Computed properties of HfW2N (Cmmm)

This crystal was built from HfTi2N (Cmmm; itself a constructed crystal) by replacing Ti by W.

The geometry is from r2SCAN (our DFT code, 500 eV cutoff) under symmetry constraints. Values from the hybrid HSE06 (our DFT code) follow a separate relaxation.

Computing times, on virtual CPUs of a shared AMD EPYC server
Method | k-points | One run
r2SCAN (our DFT code) | 10×10×13 | 68 s on 1 CPU
r2SCAN (VASP) | 10×10×13 | not given
MS2 (VASP) | 10×10×13 | not given
r2SCAN-L (VASP) | 10×10×13 | not given
HSE03 (our DFT code) | 8×8×11 | 48 s on 4 CPUs
HSE06 (our DFT code) | 8×8×11 | 51 s on 4 CPUs
One run is the wall time to compute the 4-atom cell from scratch, at fixed geometry with those k-points, plus any analysis of its bands, orbitals and charges, which differs between methods.

A machine-learned potential finds that this structure, once disturbed, distorts and gains at least 54 meV per atom. The plasma energy is the unscreened one, from the bands' slopes on the Fermi surface, which was sampled on a fine grid of its own, and not on the k-mesh. It is not the plasmon's energy, which is shifted by transitions between bands. Among metals that have been measured, Drude fits to optical data mostly come within 10% of such values for simple and noble metals. They are up to about 40% lower for transition metals and their compounds, and lower still for strongly correlated ones. The mean over directions is a root mean square. Spin-orbit coupling can matter with Hf and W: in tests on metals with 5d elements, it lowered the plasma energy by 5% typically and 17% at most. The product ρλ of resistivity and mean free path follows from the Fermi surface alone, which was sampled on a fine grid of its own, and not on the k-mesh. It assumes one mean free path λ for all electrons, and gives neither ρ nor λ by itself. The smaller it is, the less resistivity a thin film's or wire's surfaces add. As a guide to real films it is rough: among metals that have been measured, fits to resistivity against thickness match it for some, and are larger for most, at times tenfold. The mean over directions is a harmonic one. Spin-orbit coupling can matter with Hf and W: in tests on W and Pt, it raised ρλ by 10 to 25%. HSE06 tends to make a metal's bands too wide and its moments too large, so a GGA is often nearer to measurement.

Method | Formation energy (eV/atom) | Volume per atom (Å³) | Drude plasma energy (mean over directions), in eV | Resistivity times mean free path, ρλ (mean over directions), in 10⁻¹⁶ Ω m²
r2SCAN | −0.344 | 14.59 | 4.81 | 10.47
HSE06 | −0.276 | 14.56 | n/a | n/a

It has no band gap in r2SCAN, and the states at the Fermi level are mainly W d and Hf d. It has none in HSE03 or HSE06 either. Local-orbital LDA in the program SIESTA disagrees on the formation energy, giving −0.641 eV/atom.

At 0 K, PBEsol in our DFT code finds it unstable against strain, though the hybrid HSE03 in our DFT code finds no imaginary vibration at the zone centre.

{"space_group": "Cmmm (No. 65)", "abc_angstrom": [4.6, 8.209, 3.092], "angles": [90, 90, 90], "sites": [["N", "2b", 0, 0.5, 0], ["W", "4j", 0, 0.327, 0.5], ["Hf", "2a", 0, 0, 0]]}